Relaxed crystal structures

In2TaCl6 (I4/mmm), relaxed in r2SCAN+rVV10:
{"group": "I4/mmm", "cell": {"a": 7.196, "c": 9.153}, "sites": [["In", "4d", 0, 0.5, 0.25], ["Ta", "2a", 0, 0, 0], ["Cl", "4e", 0, 0, 0.2575], ["Cl", "8h", 0.2386, 0.2386, 0]]}

Cs2SeCl6 (Fm-3m), relaxed in r2SCAN+rVV10:
{"group": "Fm-3m", "cell": {"a": 10.209}, "sites": [["Cs", "8c", 0.25, 0.25, 0.25], ["Se", "4a", 0, 0, 0], ["Cl", "24e", 0.2373, 0, 0]]}

Cs2SiCl6 (Fm-3m), relaxed in r2SCAN:
{"group": "Fm-3m", "cell": {"a": 10.279}, "sites": [["Cs", "8c", 0.25, 0.25, 0.25], ["Si", "4a", 0, 0, 0], ["Cl", "24e", 0.2172, 0, 0]]}

Cs2SCl6 (Fm-3m), relaxed in r2SCAN+rVV10:
{"group": "Fm-3m", "cell": {"a": 10.121}, "sites": [["Cs", "8c", 0.25, 0.25, 0.25], ["S", "4a", 0, 0, 0], ["Cl", "24e", 0.231, 0, 0]]}

Ba2BeCl6 (Fm-3m), relaxed in r2SCAN+rVV10:
{"group": "Fm-3m", "cell": {"a": 9.42}, "sites": [["Ba", "8c", 0.25, 0.25, 0.25], ["Be", "4a", 0, 0, 0], ["Cl", "24e", 0.2404, 0, 0]]}

Li2SiCl6 (P-31m), relaxed in r2SCAN+rVV10:
{"group": "P-31m", "cell": {"a": 5.987, "c": 5.493}, "sites": [["Li", "2d", "1/3", "2/3", 0.5], ["Si", "1a", 0, 0, 0], ["Cl", "6k", 0.3068, 0, 0.2293]]}

MgAl2Cl6 (R-3), relaxed in r2SCAN+rVV10:
{"group": "R-3", "cell": {"a": 6.145, "c": 21.483}, "sites": [["Mg", "3a", 0, 0, 0], ["Al", "6c", 0, 0, 0.4412], ["Cl", "18f", 0.3297, 0.3321, 0.0686]]}

Mg2BeCl6 (C2), relaxed in r2SCAN+rVV10:
{"group": "C2", "cell": {"a": 11.303, "b": 5.003, "c": 6.901, "beta": 109.02}, "sites": [["Be", "2a", 0, 0, 0], ["Mg", "4c", 0.822, 0.7506, 0.3857], ["Cl", "4c", -0.0008, 0.7524, 0.7509], ["Cl", "4c", 0.8456, 0.2211, 0.9391], ["Cl", "4c", 0.3274, 0.7494, 0.4243]]}

MgAl2Cl6 (R-3), relaxed in r2SCAN:
{"group": "R-3", "cell": {"a": 6.214, "c": 21.626}, "sites": [["Mg", "3a", 0, 0, 0], ["Al", "6c", 0, 0, 0.4413], ["Cl", "18f", 0.3242, 0.3334, 0.0684]]}

BeCl2 (Ibam), relaxed in r2SCAN+rVV10:
{"group": "Ibam", "cell": {"a": 9.693, "b": 5.155, "c": 5.204}, "sites": [["Be", "4a", 0, 0, 0.25], ["Cl", "8j", 0.1135, 0.2129, 0]]}

MgBe2Cl6 (C222), relaxed in r2SCAN+rVV10:
{"group": "C222", "cell": {"a": 14.749, "b": 5.092, "c": 5.269}, "sites": [["Mg", "2a", 0, 0, 0], ["Be", "4f", 0.1739, 0, 0.5], ["Cl", "8l", 0.097, 0.2331, 0.2706], ["Cl", "4k", 0.25, 0.25, 0.716]]}

MgBe2Cl6 (C222), relaxed in r2SCAN:
{"group": "C222", "cell": {"a": 14.745, "b": 5.211, "c": 5.383}, "sites": [["Mg", "2a", 0, 0, 0], ["Be", "4f", 0.1741, 0, 0.5], ["Cl", "8l", 0.0977, 0.2233, 0.2693], ["Cl", "4k", 0.25, 0.25, 0.707]]}

MgBe2Cl6 (C2), relaxed in r2SCAN+rVV10:
{"group": "C2", "cell": {"a": 5.44, "b": 14.376, "c": 5.109, "beta": 88.71}, "sites": [["Be", "2a", 0, 0, 0], ["Mg", "2b", 0, 0.1709, 0.5], ["Be", "2b", 0, 0.8451, 0.5], ["Cl", "4c", 0.2353, 0.0807, 0.2021], ["Cl", "4c", 0.7899, 0.923, 0.2552], ["Cl", "4c", 0.2736, 0.266, 0.7275]]}
